Relaxed structures: La2Ir3RhSi4

One point defect at a time was put into La2Ir3RhSi4: Ir-on-Rh antisite; Ne interstitial. The perfect cell has 40 atoms. Its lattice was held, and the atoms relaxed.

La2Ir3RhSi4 (P-4m2), relaxed in r2SCAN:
{"group": "P-4m2", "cell": {"a": 4.12, "c": 10.399}, "sites": [["Ir", "1b", 0.5, 0.5, 0], ["Ir", "1c", 0.5, 0.5, 0.5], ["Ir", "1d", 0, 0, 0.5], ["La", "2g", 0, 0.5, 0.2505], ["Rh", "1a", 0, 0, 0], ["Si", "2g", 0, 0.5, 0.6203], ["Si", "2g", 0, 0.5, 0.8803]]}

La2Ir3RhSi4 (P-4m2), relaxed in PBEsol:
{"group": "P-4m2", "cell": {"a": 4.093, "c": 10.28}, "sites": [["Ir", "1b", 0.5, 0.5, 0], ["Ir", "1c", 0.5, 0.5, 0.5], ["Ir", "1d", 0, 0, 0.5], ["La", "2g", 0, 0.5, 0.2504], ["Rh", "1a", 0, 0, 0], ["Si", "2g", 0, 0.5, 0.6233], ["Si", "2g", 0, 0.5, 0.8777]]}

A neutral Ir-on-Rh antisite in La2Ir3RhSi4 (P-4m2), 40-atom cell, relaxed in r2SCAN:
{"group": "I-4m2", "cell": {"a": 8.24, "c": 20.798}, "sites": [["Ir", "2a", 0, 0, 0], ["Ir", "2c", 0, 0.5, 0.25], ["Ir", "2d", 0, 0.5, 0.75], ["Ir", "4e", 0, 0, 0.25], ["Ir", "8g", 0.2496, 0.2496, 0.5], ["Ir", "8h", 0.2499, 0.2501, 0.75], ["La", "8i", 0, 0.2499, 0.8748], ["La", "8i", 0, 0.2501, 0.3748], ["Rh", "2b", 0, 0, 0.5], ["Rh", "4f", 0, 0.5, 0.5], ["Si", "8i", 0, 0.2497, 0.0599], ["Si", "8i", 0, 0.2499, 0.1899], ["Si", "8i", 0, 0.2499, 0.5599], ["Si", "8i", 0, 0.25, 0.6898]]}

A neutral Ir-on-Rh antisite in La2Ir3RhSi4 (P-4m2), 40-atom cell, relaxed in PBEsol:
{"group": "F222", "cell": {"a": 11.577, "b": 11.578, "c": 20.559}, "sites": [["Ir", "4a", 0, 0, 0], ["Ir", "4b", 0, 0, 0.5], ["Ir", "4d", 0.25, 0.25, 0.75], ["Ir", "8e", 0.2499, 0, 0], ["Ir", "8f", 0, 0.2499, 0], ["Ir", "8h", 0.25, 0.25, 0], ["Ir", "8i", 0.25, 0.0003, 0.25], ["Ir", "8j", 0.0003, 0.25, 0.25], ["La", "16k", 0.125, 0.125, 0.3751], ["La", "16k", 0.125, 0.125, 0.8752], ["Rh", "4c", 0.25, 0.25, 0.25], ["Rh", "8g", 0, 0, 0.2499], ["Si", "16k", 0.125, 0.125, 0.6887], ["Si", "16k", 0.125, 0.125, 0.0616], ["Si", "16k", 0.125, 0.125, 0.1888], ["Si", "16k", 0.125, 0.125, 0.5616]]}
